Relaxed surfaces of Ta3Sn2C2 (P63/mmc)

Miller indices refer to the conventional cell with roughly a = 3.2 Å, c = 26.4 Å. A slab's termination, or an adsorbate's site, needn't be the most stable one. Unless it was free, the lattice is the bulk crystal's, which may come from another functional.

A (0001) slab (4 C, 4 Sn and 6 Ta atoms), relaxed in r2SCAN:
14
Lattice="3.1421 0 0 -1.571 2.7211 0 0 0 38.9357" pbc="T T F"
Sn 0 0 7.462
Ta 0 1.814 9.982
C 1.571 0.907 11.179
Ta 0 0 12.492
C 0 1.814 13.808
Ta 1.571 0.907 15.009
Sn 0 0 17.518
Sn 0 0 21.418
Ta 1.571 0.907 23.926
C 0 1.814 25.128
Ta 0 0 26.443
C 1.571 0.907 27.757
Ta 0 1.814 28.954
Sn 0 0 31.474
